Tetragonal AuCd2AlTe4 from first principles

This crystal was modelled from AgCd2AlTe4 (I-42m; itself a constructed crystal) by replacing Ag by Au.

Structure relaxed by PBEsol in the program VASP. Relaxed separately: the hybrid HSE06 (VASP) and the machine-learned potential MACE-MPA-0+D3(BJ).

Computing times, on virtual CPUs of a shared Intel Xeon server
Method | k-points | One run
PBEsol (VASP) | 6×6×6 | not given
r2SCAN (GPAW) | 6×6×6 | 3.9 min on 8 CPUs
PBE0 (VASP) | 3×3×3 | not given
HSE06 (VASP) | 3×3×3 | not given
MACE-MPA-0+D3(BJ) | n/a | under 1 s on 1 CPU
One run is the wall time to compute the 8-atom cell from scratch, at fixed geometry with those k-points, plus any analysis of its bands, orbitals and charges, which differs between methods. Semilocal runs correct the energies, forces and stresses of PBE0 (VASP) and HSE06 (VASP) for a coarse k-mesh, and a single run's time leaves them out.

Spin-orbit coupling is left out of the properties listed below, though the crystal holds Te. The HSE06 k-mesh is coarse, which can put its gap about 0.05 eV off.

Property | Method and value
Band gap (eV) | PBEsol gives 0.39, HSE06 gives 1.27
Formation energy (eV/atom) | PBEsol gives −0.302, HSE06 gives −0.494, MACE-MPA-0+D3(BJ) gives −0.271
Volume per atom (Å³) | PBEsol gives 31.78, HSE06 gives 32.60, MACE-MPA-0+D3(BJ) gives 32.31
Bulk modulus (GPa) | PBEsol gives 48
Harmonic-mean electron mass (m_e) | PBEsol gives 0.043, HSE06 gives 0.093

In PBEsol the gap is direct; the valence edge is mainly Te p and Au d; the conduction edge is mainly Te s and Cd s. PBE0 typically makes a semiconductor's gap 0.5 eV too wide. The hybrid PBE0 in the program VASP disagrees on the band gap, giving 1.87 eV.

At 0 K, PBEsol finds no imaginary vibration at the zone centre, though MACE-MPA-0+D3(BJ) finds a vibration that is very soft or unstable.

data_AuCd2AlTe4
_symmetry_space_group_name_H-M 'I-42m'
_symmetry_Int_Tables_number 121
_cell_length_a 6.341
_cell_length_b 6.341
_cell_length_c 12.649
_cell_angle_alpha 90
_cell_angle_beta 90
_cell_angle_gamma 90
loop_
_atom_site_label
_atom_site_fract_x
_atom_site_fract_y
_atom_site_fract_z
Al1 0 0 0.5
Au1 0 0 0
Cd1 0 0.5 0.25
Te1 0.2556 0.2556 0.1167